Relaxed structures: In0.0625Al0.625Ga0.3125As/Al0.5625Ga0.4375As on GaAs(001)

Each layer is strained to the substrate's lattice, and an alloy is one quasirandom cell.

A superlattice of the two layers (Al28As48Ga18In2), relaxed in r2SCAN:
96
Lattice="7.9917 0 0 0 7.9917 0 0 0 34.1623" pbc="T T T"
Al 4.02 4.012 0.702
Al 7.968 4.012 0.702
Al 4.02 7.975 0.704
Al 7.968 7.975 0.703
As 1.998 4.094 2.057
As 1.998 7.893 2.06
As 5.994 3.999 2.157
As 5.994 7.986 2.161
In 1.998 2 3.57
Ga 5.994 2.001 3.588
Ga 1.998 5.991 3.581
Al 5.994 5.989 3.587
As 0 5.996 5.011
As 3.996 5.996 5.011
As 4.083 1.994 5.09
As 7.904 1.994 5.09
Ga 4.007 4.009 6.457
Ga 7.98 4.009 6.457
Al 4.008 7.975 6.463
Al 7.979 7.975 6.463
As 1.997 4 7.868
As 5.993 4.007 7.888
As 1.998 7.989 7.865
As 5.993 7.98 7.886
Ga 1.997 1.999 9.29
Al 5.993 1.997 9.291
Al 1.997 5.997 9.295
Al 5.993 5.995 9.29
As 3.998 1.998 10.72
As 7.988 1.998 10.721
As 4.008 5.992 10.698
As 7.978 5.992 10.698
Al 4.011 4.008 12.126
Al 7.975 4.008 12.125
Al 4.01 7.979 12.124
Al 7.974 7.978 12.125
As 1.997 4.088 13.49
As 1.997 7.9 13.49
As 5.991 0 13.574
As 5.993 3.995 13.573
In 1.996 1.999 15.007
Ga 5.992 1.999 15.008
Ga 1.999 5.993 15.003
Al 5.994 5.992 14.999
As 4.001 5.998 16.428
As 7.987 5.996 16.426
As 4.087 1.995 16.522
As 7.895 1.998 16.524
Ga 4.014 4.019 17.883
Al 7.978 4.02 17.876
Al 4.011 7.969 17.889
Al 7.976 7.969 17.884
As 1.997 0.002 19.28
As 1.996 3.997 19.276
As 5.999 4.02 19.313
As 5.995 7.967 19.315
Al 2 2.002 20.698
Ga 5.993 2.001 20.706
Ga 1.999 5.991 20.703
Ga 5.992 5.99 20.745
As 0.004 1.997 22.12
As 3.993 1.996 22.121
As 0.01 5.997 22.136
As 3.986 5.998 22.137
Al 0.002 0.004 23.546
Al 3.995 0.004 23.546
Ga 0.002 3.995 23.538
Ga 3.995 3.995 23.538
As 1.999 0.003 24.959
As 5.994 0.003 24.956
As 1.998 3.994 24.959
As 5.994 3.992 24.955
Al 1.998 1.999 26.372
Al 5.995 1.998 26.377
Al 1.997 5.993 26.368
Ga 5.993 5.991 26.371
As 0.003 1.999 27.787
As 3.994 1.997 27.786
As 0.003 5.994 27.79
As 3.993 5.996 27.789
Al 0.004 0.002 29.203
Al 3.994 0.003 29.207
Al 0.004 3.995 29.199
Ga 3.995 3.995 29.206
As 1.998 0.004 30.624
As 5.995 0.011 30.606
As 1.996 3.991 30.626
As 5.998 3.986 30.609
Al 2 1.996 32.05
Ga 5.993 1.998 32.044
Ga 2 5.993 32.04
Ga 5.993 5.994 31.999
As 4.022 5.994 33.434
As 7.967 5.993 33.433
As 0.001 1.998 33.47
As 3.996 1.997 33.472
